Relaxed point defects in Y2ScN3 (P-3m1)

Each is one defect in a periodic cell, named by the atoms that it adds and removes. Nearby atoms may have rearranged, and its site needn't be the most stable one. Unless it was free, the lattice is the bulk crystal's, which may come from another functional.

Sc in place of one N atom (N26Sc10Y18, charge -2), loosely relaxed in r2SCAN:
54
Lattice="5.0595 -2.9211 -8.2559 0 5.8422 -8.2559 5.0595 2.9211 8.2559" pbc="T T T"
Sc 5.037 2.924 -12.42
Y 5.062 0.85 -10.853
Y 6.846 3.946 -10.863
Y 3.252 3.963 -10.817
N 5.063 -0.971 -9.524
N 3.344 1.942 -9.477
N 6.792 1.919 -9.488
N 1.657 4.891 -9.543
N 5.046 4.904 -9.471
N 8.43 4.866 -9.525
Sc 5.043 2.934 -8.266
Sc 0.026 5.828 -8.257
N 5.064 0.976 -7.01
N 3.405 3.875 -6.983
N 6.752 3.894 -7.014
Y 5.064 -0.855 -5.685
Y 1.794 4.813 -5.69
Y 8.335 4.81 -5.688
Y 3.376 1.943 -5.558
Y 5.062 4.874 -5.557
Y 6.751 1.945 -5.547
N 3.365 0.017 -4.129
N 6.795 0.075 -4.139
N 1.703 2.893 -4.142
N 5.06 2.925 -4.148
N 8.396 2.854 -4.133
N 3.425 5.843 -4.139
N 6.726 5.84 -4.128
Y 5.061 0.943 -2.733
Y 1.688 0.982 -2.716
Y 8.428 0.975 -2.726
Y 3.359 3.902 -2.726
Y 6.775 3.91 -2.73
Y 5.055 6.811 -2.718
N 3.395 1.95 -1.29
N 6.741 1.95 -1.294
N 5.068 4.849 -1.291
Sc 6.74 0.036 -0.012
Sc 3.417 0.072 0.001
Sc 1.731 2.935 -0.009
Sc 5.06 2.923 -0.01
Sc 8.392 2.908 -0.009
Sc 3.383 5.805 -0.01
Sc 6.703 5.774 -0.004
N 1.725 0.983 1.19
N 8.389 1.003 1.208
N 5.076 6.773 1.186
N 5.056 0.991 1.27
N 3.381 3.891 1.277
N 6.732 3.894 1.27
Y 3.35 1.929 2.716
Y 6.764 1.94 2.711
Y 5.062 4.899 2.717
N 5.063 2.919 4.132

Sc in place of one N atom (N26Sc10Y18, charge +3, atomic moments summing to 0.7 μB), relaxed in r2SCAN:
54
Lattice="5.0595 -2.9211 -8.2559 0 5.8422 -8.2559 5.0595 2.9211 8.2559" pbc="T T T"
N 5.067 2.93 -12.41
Y 5.062 0.937 -11.068
Y 3.331 3.864 -11.013
Y 6.775 3.882 -11.021
N 5.07 -0.978 -9.587
N 3.375 1.883 -9.572
N 6.725 1.895 -9.571
N 1.661 4.906 -9.573
N 8.472 4.913 -9.568
Sc 5.057 2.447 -8.364
Sc 5.089 4.855 -7.86
N 3.427 3.936 -7.057
N 6.716 3.908 -7.062
N 5.062 0.92 -7.018
Y 3.368 1.944 -5.591
Y 6.756 1.946 -5.596
Y 1.677 4.857 -5.586
Y 8.438 4.862 -5.598
Y 5.062 -0.974 -5.545
Y 5.045 4.879 -5.259
N 3.383 -0.004 -4.15
N 6.744 -0.008 -4.156
N 1.696 2.928 -4.205
N 8.418 2.931 -4.207
N 5.056 2.899 -4.123
N 3.36 5.85 -4.095
N 6.766 5.858 -4.124
Y 1.665 0.989 -2.81
Y 5.067 1.028 -2.761
Y 8.469 0.995 -2.814
Y 3.352 3.887 -2.685
Y 6.774 3.88 -2.689
Y 5.058 6.841 -2.684
N 3.331 1.949 -1.316
N 6.809 1.98 -1.311
N 5.052 4.87 -1.293
Sc 0.012 0.021 -0.054
Sc 2.992 0.217 -0.089
Sc 7.16 0.245 -0.115
Sc 1.671 2.9 -0.052
Sc 8.429 2.926 -0.051
Sc 5.056 2.934 -0.038
Sc 3.396 5.828 -0.035
Sc 6.74 5.836 -0.036
N 5.052 0.907 1.2
N 1.646 0.999 1.225
N 8.482 1.002 1.238
N 3.382 3.892 1.234
N 6.756 3.895 1.237
N 5.069 6.814 1.236
Y 5.065 4.866 2.616
Y 3.379 1.962 2.668
Y 6.748 1.954 2.663
N 5.06 2.91 4.05

One Sc vacancy (N72Sc23Y48, charge -3), relaxed in r2SCAN:
143
Lattice="5.0595 8.7633 -8.2559 5.0595 8.7633 8.2559 10.119 -5.8422 -8.2559" pbc="T T T"
Y 13.536 1.97 -13.913
Y 15.182 4.821 -13.911
N 11.806 2.921 -12.378
N 13.494 5.841 -12.38
Y 11.823 0.985 -10.979
Y 10.128 3.892 -10.956
Y 13.498 3.892 -10.984
Y 8.451 6.806 -10.954
Y 11.813 6.811 -10.956
Y 15.178 6.797 -10.978
N 6.901 7.701 -9.605
N 11.822 -0.935 -9.534
N 10.13 1.943 -9.531
N 13.501 1.957 -9.54
N 8.464 4.837 -9.527
N 11.818 4.862 -9.531
N 15.174 4.856 -9.54
N 10.163 7.779 -9.528
N 13.502 7.783 -9.532
N 16.84 7.756 -9.534
Sc 10.123 0.008 -8.27
Sc 8.424 2.939 -8.255
Sc 11.814 2.92 -8.258
Sc 10.124 5.84 -8.257
Sc 13.498 5.835 -8.257
Sc 6.713 5.899 -8.252
Sc 8.371 8.767 -8.25
Sc 11.787 8.763 -8.255
Sc 15.175 8.757 -8.269
N 10.121 -1.968 -6.985
N 8.436 0.961 -6.976
N 11.807 0.977 -6.976
N 6.762 3.849 -6.966
N 10.12 3.898 -6.977
N 13.496 3.894 -6.971
N 8.425 6.821 -6.973
N 11.804 6.815 -6.977
N 15.177 6.814 -6.976
N 10.166 9.748 -6.967
N 13.505 9.742 -6.976
N 16.884 9.749 -6.987
N 5.062 6.63 -6.891
N 6.91 9.826 -6.892
Y 8.432 -0.99 -5.568
Y 11.808 -0.986 -5.565
Y 6.743 1.934 -5.556
Y 10.116 1.943 -5.563
Y 8.423 4.871 -5.559
Y 6.711 7.812 -5.649
Y 10.113 7.797 -5.559
Y 13.495 7.795 -5.563
Y 16.877 7.795 -5.564
Y 11.817 10.72 -5.556
Y 15.193 10.72 -5.568
Y 13.491 1.946 -5.534
Y 5.058 4.841 -5.549
Y 11.812 4.865 -5.54
Y 15.18 4.871 -5.533
Y 8.456 10.727 -5.548
N 10.089 -0.018 -4.158
N 5.067 8.759 -4.163
N 15.181 8.8 -4.159
N 5.06 -2.921 -4.128
N 6.739 -0.014 -4.128
N 13.484 -0.009 -4.138
N 5.059 2.885 -4.096
N 8.43 2.914 -4.127
N 11.79 2.922 -4.143
N 15.173 2.925 -4.092
N 3.369 5.829 -4.116
N 6.756 5.828 -4.113
N 10.12 5.842 -4.128
N 13.484 5.857 -4.142
N 16.87 5.856 -4.139
N 8.449 8.762 -4.113
N 11.81 8.77 -4.128
N 6.756 11.694 -4.117
N 10.151 11.703 -4.097
N 13.501 11.699 -4.127
Y 5.047 0.965 -2.687
Y 8.423 0.964 -2.699
Y 11.783 0.958 -2.707
Y 3.363 3.89 -2.691
Y 6.745 3.889 -2.692
Y 10.126 3.888 -2.696
Y 5.06 6.814 -2.722
Y 8.428 6.819 -2.716
Y 11.816 6.814 -2.696
Y 15.181 6.844 -2.707
Y 6.749 9.739 -2.721
Y 10.124 9.742 -2.692
Y 13.496 9.751 -2.699
Y 8.432 12.671 -2.69
Y 11.808 12.674 -2.687
Y 13.529 3.873 -2.606
N 13.33 1.858 -1.363
N 15.177 5.055 -1.364
N 3.356 1.936 -1.268
N 6.735 1.943 -1.279
N 10.074 1.937 -1.288
N 5.063 4.87 -1.279
N 8.436 4.869 -1.278
N 11.815 4.864 -1.282
N 6.744 7.791 -1.284
N 10.12 7.787 -1.278
N 13.478 7.836 -1.289
N 8.433 10.707 -1.28
N 11.804 10.724 -1.279
N 10.119 13.653 -1.27
Sc 1.66 2.873 0.001
Sc 5.065 2.928 0.014
Sc 8.453 2.922 0
Sc 11.869 2.918 -0.005
Sc 3.368 5.831 0
Sc 6.742 5.849 0.002
Sc 10.116 5.844 0.002
Sc 13.527 5.786 -0.004
Sc 11.816 8.746 0
Sc 5.06 8.764 0
Sc 8.425 8.764 0.003
Sc 6.753 11.696 0.001
Sc 10.116 11.677 0.015
Sc 8.462 14.654 0
N 3.4 3.928 1.279
N 6.738 3.901 1.277
N 10.077 3.906 1.272
N 13.339 3.984 1.349
N 5.065 6.829 1.285
N 8.422 6.823 1.276
N 11.776 6.848 1.272
N 6.739 9.727 1.285
N 10.11 9.742 1.276
N 8.418 12.619 1.279
Y 5.062 4.888 2.723
Y 8.427 4.873 2.701
Y 11.788 4.879 2.699
Y 6.741 7.793 2.728
Y 10.112 7.793 2.701
Y 8.417 10.699 2.724
N 6.746 5.843 4.124
N 8.434 8.764 4.123
Y 5.058 6.864 5.656
Y 6.704 9.715 5.658
